Relaxed surfaces of CoIrMnSi (F-43m)

Miller indices refer to the conventional cell with roughly a = 5.8 Å. A slab's termination, or an adsorbate's site, needn't be the most stable one. Unless it was free, the lattice is the bulk crystal's, which may come from another functional.

A (110) slab (5 Co, 5 Ir, 5 Mn and 5 Si atoms, net moment 25.4 μB), relaxed in r2SCAN+rVV10:
20
Lattice="4.1088 0 0 0 5.8107 0 0 0 22.5376" pbc="T T F"
Mn 0 5.76 6.934
Si 0 2.878 7.218
Ir 2.054 1.508 7.255
Co 2.054 4.271 7.261
Si 2.054 0.011 9.152
Co 0 1.451 9.227
Ir 0 4.393 9.234
Mn 2.054 2.928 9.258
Mn 0 0.021 11.269
Ir 2.054 1.451 11.269
Si 0 2.934 11.269
Co 2.054 4.395 11.269
Co 0 1.451 13.311
Mn 2.054 2.928 13.28
Ir 0 4.393 13.304
Si 2.054 0.011 13.386
Ir 2.054 1.508 15.282
Si 0 2.878 15.32
Co 2.054 4.271 15.277
Mn 0 5.76 15.604

A (331) slab (8 Co, 8 Ir, 8 Mn and 8 Si atoms, net moment 41.4 μB), relaxed in r2SCAN+rVV10 with the first 12 atoms held:
32
Lattice="4.1088 0 0 2.0544 8.9549 0 0 0 24.6513" pbc="T T F"
Ir 2.054 2.357 10.493
Mn 4.109 0.943 10.826
Co 4.109 8.484 11.159
Si 2.054 7.07 11.492
Ir 4.109 5.656 11.826
Mn 2.054 4.242 12.159
Co 4.109 2.828 12.492
Si 2.054 1.414 12.826
Ir 0 0 13.159
Mn 4.109 7.541 13.492
Co 2.054 6.127 13.825
Si 4.109 4.713 14.159
Co 4.109 7.446 7.337
Si 2.054 6.049 7.634
Mn 2.054 3.159 7.949
Ir 4.108 4.736 7.912
Co 4.109 1.793 8.576
Si 2.054 0.447 8.875
Ir 2.054 8.042 9.081
Mn 4.109 6.603 9.539
Co 2.054 5.146 9.853
Si 4.108 3.732 10.112
Ir 2.055 3.329 14.476
Mn 4.109 1.897 14.764
Co 2.054 0.458 15.125
Si 2.054 7.948 15.594
Ir 4.109 6.573 15.76
Co 4.109 3.675 16.409
Mn 2.054 5.178 16.441
Si 2.055 2.34 16.782
Ir 4.109 0.998 17
Mn 4.109 8.424 17.543

A (111) slab (4 Co, 4 Ir, 4 Mn and 4 Si atoms, net moment 20 μB), relaxed in r2SCAN+rVV10 with the first 6 atoms held:
16
Lattice="4.1088 0 0 -2.0544 3.5583 0 0 0 26.9005" pbc="T T F"
Si 0 0 11.354
Ir 0 2.372 12.192
Mn 2.054 1.186 13.031
Co 0 0 13.87
Si 0 2.372 14.708
Ir 2.054 1.186 15.547
Co 0 2.372 7.365
Si 2.054 1.186 8.106
Ir 0 0 8.785
Mn 0 2.372 9.7
Co 2.054 1.186 10.529
Mn 0 0 16.364
Co 0 2.372 17.201
Si 2.054 1.186 18.158
Ir 0 0 18.807
Mn 0 2.372 19.855

A (211) slab (9 Co, 9 Ir, 9 Mn and 9 Si atoms, net moment 46.1 μB), relaxed in r2SCAN+rVV10 with the first 12 atoms held:
36
Lattice="4.1088 0 0 0 10.0644 0 0 0 23.8088" pbc="T T F"
Mn 2.054 0 10.718
Co 2.054 2.516 10.718
Si 2.054 5.032 10.718
Ir 2.054 7.548 10.718
Si 0 1.677 11.904
Ir 0 4.194 11.904
Mn 0 6.71 11.904
Co 0 9.226 11.904
Ir 2.054 0.839 13.091
Mn 2.054 3.355 13.091
Co 2.054 5.871 13.091
Si 2.054 8.387 13.091
Mn 0 0.12 7.023
Ir 0 7.587 7.333
Co 0 2.696 7.35
Si 0 5.119 7.353
Si 2.054 1.652 8.289
Ir 2.054 4.146 8.322
Mn 2.054 6.7 8.269
Co 2.054 9.266 8.349
Ir 0 0.846 9.526
Mn 0 3.368 9.585
Co 0 5.869 9.587
Si 0 8.408 9.552
Ir 0 7.527 14.214
Mn 0 10.045 14.23
Co 0 2.51 14.275
Si 0 5.014 14.315
Ir 2.054 4.194 15.456
Co 2.054 9.235 15.468
Si 2.054 1.696 15.565
Mn 2.054 6.762 15.619
Ir 0 0.722 16.494
Co 0 5.905 16.537
Si 0 8.326 16.517
Mn 0 3.298 16.773
